Relaxed structures: P-3m1 ZrTe2(0001) on P-3m1 CaZn2As2(0001)

1 cell of ZrTe2(0001) on 1 of CaZn2As2(0001), with [2-1-10] along [11-20]; the film is strained by +3.6% and +3.6% in the plane and −3.3% along its normal. The learned potential PET-MAD placed the film on the substrate, for up to three pairs of terminations. DFT then relaxed up to 6 Å on each side of the interface, with the rest of the substrate held and the rest of the film rigid, and the same atoms of each slab alone.

The interface (8 As, 4 Ca, 4 Te, 8 Zn and 2 Zr atoms), relaxed in r2SCAN+rVV10:
26
Lattice="4.1336 0 0 -2.0668 3.5798 0 0 0 51.84" pbc="T T F"
Zn 2.067 1.195 6.768
As -0.003 2.387 7.141
Ca 0.002 0.005 9.081
As 2.067 1.194 10.882
Zn 0 2.386 11.649
Zn 2.067 1.193 13.463
As 0 2.386 14.236
Ca 0 0 16.038
As 2.067 1.193 17.84
Zn 0 2.386 18.612
Zn 2.067 1.193 20.426
As 0 2.386 21.198
Ca 0 0 23
As 2.067 1.193 24.802
Zn 0 2.386 25.575
Zn 2.067 1.193 27.389
As 0.004 2.384 28.135
Ca -2.063 3.577 29.982
As 2.068 1.192 31.784
Zn 0.008 2.381 32.384
Te 0.001 2.385 35.154
Zr -2.065 3.579 36.87
Te 2.078 1.187 38.558
Te 0.019 2.386 41.772
Zr -2.05 3.568 43.463
Te 2.091 1.191 45.158

The strained slab of P-3m1 ZrTe2(0001) alone (4 Te and 2 Zr atoms), relaxed in r2SCAN+rVV10:
6
Lattice="4.1336 0 0 -2.0668 3.5798 0 0 0 23.04" pbc="T T F"
Te 0.014 2.395 6.56
Zr 0.013 0.002 8.256
Te 2.085 1.203 9.95
Te 0.029 2.393 13.093
Zr -2.041 3.575 14.784
Te 2.101 1.198 16.48
